Relaxed structures from a DFT study of one Pd atom on free-standing pristine hexagonal bilayer SiO2

They can include metastable forms and reference structures, such as a clean host or a free molecule. Learned potentials proposed many of the starting structures, and made any amorphous part.

A slab (56 O, 1 Pd and 28 Si atoms), relaxed in r2SCAN+rVV10:
85
Lattice="13.1546 4.5569 0 -10.5236 9.1137 0 0 0 18" pbc="T T F"
O -1.307 2.249 5.782
O 1.323 2.275 5.782
O 3.954 2.251 5.769
O -0.015 4.54 5.793
O 5.247 4.542 5.769
O 10.509 4.539 5.768
O -6.57 6.83 5.77
O -3.94 6.805 5.769
O -1.309 6.831 5.776
O 1.322 6.806 5.777
O 3.953 6.832 5.769
O 6.585 6.806 5.77
O 9.216 6.83 5.769
O -7.906 9.098 5.769
O -2.647 9.097 5.768
O 2.616 9.098 5.77
O 7.879 9.096 5.769
O -3.939 11.39 5.768
O -1.308 11.361 5.768
O 1.323 11.388 5.768
O 3.954 11.364 5.769
Si 2.634 1.502 6.309
Si 0 3.019 6.324
Si 5.262 3.023 6.305
Si -5.262 6.058 6.306
Si -0.001 6.063 6.317
Si 5.262 6.061 6.306
Si 10.522 6.056 6.309
Si -7.892 7.579 6.306
Si -2.634 7.579 6.307
Si 2.632 7.58 6.308
Si 7.894 7.577 6.306
Si -2.632 10.616 6.304
Si 2.632 10.617 6.306
Si 0 12.133 6.305
O 2.644 1.498 7.92
O 0.001 3.011 7.935
O 5.263 3.025 7.917
O 10.513 6.05 7.92
O -5.262 6.056 7.918
O -0.001 6.075 7.929
O 5.261 6.062 7.918
O -7.891 7.579 7.918
O -2.639 7.581 7.919
O 2.635 7.583 7.92
O 7.895 7.576 7.918
O -2.633 10.616 7.916
O 2.632 10.619 7.917
O -0.001 12.131 7.917
Si 2.646 1.498 9.532
Si 0.001 2.993 9.549
Si 5.265 3.027 9.529
Si 10.514 6.047 9.531
Si -5.263 6.054 9.529
Si -0.002 6.091 9.54
Si 5.262 6.062 9.529
Si -7.89 7.577 9.529
Si -2.644 7.584 9.53
Si 2.638 7.586 9.531
Si 7.894 7.575 9.53
Si -2.634 10.618 9.527
Si 2.633 10.621 9.529
Si -0.003 12.127 9.528
O -0.074 4.544 10.032
O -1.288 2.184 10.066
O 3.988 2.207 10.068
O 1.359 2.308 10.067
O 6.616 2.333 10.064
O 5.196 4.545 10.065
O 10.446 4.53 10.067
O -3.92 6.762 10.067
O 1.352 6.776 10.069
O 6.609 6.764 10.065
O -6.55 6.861 10.065
O -1.29 6.893 10.068
O 3.981 6.878 10.067
O 9.237 6.868 10.068
O -7.938 9.095 10.068
O -2.717 9.101 10.065
O 2.577 9.104 10.067
O 7.833 9.093 10.065
O -1.28 11.304 10.063
O 3.975 11.332 10.065
O 1.347 11.43 10.064
Pd -0.091 4.452 12.232

A slab (56 O, 1 Pd and 28 Si atoms), relaxed in r2SCAN+rVV10:
85
Lattice="13.1546 4.5569 0 -10.5236 9.1137 0 0 0 18" pbc="T T F"
O -1.337 2.317 6.84
O 1.303 2.255 6.839
O 10.549 4.558 6.839
O -7.849 9.113 6.84
O 1.292 11.355 6.84
O 3.931 11.415 6.839
O 3.927 2.305 6.861
O -5.228 4.557 6.851
O 0.036 4.554 6.861
O 5.291 4.557 6.852
O -6.599 6.805 6.861
O -1.335 6.802 6.853
O 3.93 6.81 6.853
O 9.194 6.806 6.861
O -3.967 6.868 6.853
O 1.298 6.865 6.851
O 6.562 6.862 6.853
O -2.594 9.115 6.853
O 2.662 9.117 6.861
O -3.964 11.363 6.851
O -1.332 11.426 6.861
Si 2.624 1.514 7.386
Si 0.001 3.031 7.386
Si 5.261 3.038 7.389
Si -5.263 6.076 7.389
Si 0 6.076 7.389
Si 5.261 6.076 7.389
Si 10.53 6.074 7.386
Si -7.9 7.598 7.386
Si -2.632 7.595 7.389
Si 2.63 7.596 7.389
Si 7.893 7.595 7.389
Si -2.632 10.634 7.389
Si 2.628 10.641 7.386
Si 0.005 12.157 7.386
Pd -0.001 -0.001 8.972
O 2.619 1.511 9
O 0.001 3.025 9
O 5.265 3.039 9
O -5.26 6.073 9.001
O 0.001 6.08 9.001
O 5.261 6.076 9
O 10.535 6.07 9
O -7.906 7.601 9
O -2.632 7.595 9.001
O 2.629 7.591 9
O 7.889 7.598 9
O -2.636 10.632 9.001
O 2.629 10.646 9
O 0.01 12.16 9
Si 2.624 1.514 10.615
Si 0.001 3.031 10.615
Si 5.261 3.037 10.612
Si -5.263 6.076 10.612
Si 0 6.075 10.612
Si 5.261 6.076 10.612
Si 10.53 6.074 10.615
Si -7.901 7.597 10.615
Si -2.632 7.595 10.612
Si 2.63 7.596 10.612
Si 7.893 7.595 10.612
Si -2.631 10.634 10.612
Si 2.629 10.64 10.615
Si 0.005 12.157 10.615
O 3.953 2.261 11.14
O -0.015 4.554 11.14
O 5.241 4.557 11.149
O -6.574 6.849 11.14
O -3.942 6.825 11.149
O -1.31 6.846 11.149
O 6.587 6.818 11.149
O 3.956 6.854 11.148
O 9.22 6.851 11.14
O -2.644 9.115 11.149
O 2.611 9.117 11.14
O -1.306 11.382 11.14
O -1.311 2.272 11.161
O 1.329 2.3 11.161
O 6.585 2.293 11.15
O 10.498 4.558 11.161
O 1.323 6.821 11.15
O -7.902 9.113 11.161
O 7.876 9.114 11.15
O 1.318 11.401 11.161
O 3.957 11.37 11.161

A slab (56 O and 28 Si atoms), relaxed in r2SCAN+rVV10:
84
Lattice="13.1546 4.5569 0 -10.5236 9.1137 0 0 0 18" pbc="T T F"
O -1.31 2.267 6.853
O 1.321 2.29 6.853
O 3.952 2.268 6.851
O 6.583 2.29 6.852
O -0.014 4.557 6.851
O 5.248 4.557 6.852
O 10.509 4.557 6.853
O -6.571 6.847 6.851
O -3.941 6.824 6.852
O -1.31 6.847 6.852
O 1.321 6.824 6.852
O 3.952 6.847 6.852
O 6.583 6.824 6.852
O 9.213 6.847 6.851
O -7.907 9.114 6.853
O -2.646 9.114 6.852
O 2.617 9.114 6.851
O 7.879 9.114 6.852
O -1.31 11.381 6.851
O 1.321 11.403 6.853
O 3.952 11.381 6.853
Si 2.63 1.519 7.389
Si -0.001 3.039 7.389
Si 5.261 3.038 7.388
Si -5.263 6.076 7.388
Si -0.001 6.076 7.388
Si 5.261 6.076 7.388
Si 10.522 6.076 7.389
Si -7.893 7.595 7.389
Si -2.632 7.595 7.388
Si 2.63 7.595 7.388
Si 7.892 7.595 7.388
Si -2.632 10.633 7.388
Si 2.63 10.632 7.389
Si -0.001 12.151 7.389
O 2.632 1.521 9
O -0.001 3.041 9
O 5.26 3.038 9
O -5.263 6.076 9
O -0.001 6.075 9
O 5.261 6.076 9
O 10.52 6.077 9
O -7.891 7.594 9
O -2.632 7.595 9
O 2.63 7.596 9
O 7.892 7.595 9
O -2.631 10.633 9
O 2.63 10.63 9
O -0.003 12.15 9
Si 2.63 1.519 10.612
Si -0.001 3.038 10.612
Si 5.261 3.038 10.612
Si -5.263 6.076 10.612
Si -0.001 6.076 10.612
Si 5.261 6.076 10.611
Si 10.522 6.076 10.612
Si -7.893 7.595 10.612
Si -2.632 7.595 10.612
Si 2.63 7.595 10.612
Si 7.892 7.595 10.612
Si -2.632 10.633 10.612
Si 2.63 10.632 10.612
Si -0.001 12.151 10.612
O -1.311 2.269 11.148
O 1.32 2.289 11.148
O 3.951 2.269 11.149
O 6.582 2.288 11.148
O -0.013 4.557 11.149
O 5.25 4.557 11.148
O 10.511 4.557 11.148
O -6.572 6.845 11.149
O -3.941 6.825 11.148
O -1.311 6.846 11.148
O 1.32 6.826 11.148
O 3.951 6.845 11.148
O 6.582 6.826 11.148
O 9.213 6.845 11.149
O -7.905 9.114 11.148
O -2.644 9.114 11.148
O 2.619 9.114 11.149
O 7.88 9.114 11.148
O -1.311 11.382 11.149
O 1.32 11.402 11.148
O 3.951 11.382 11.148
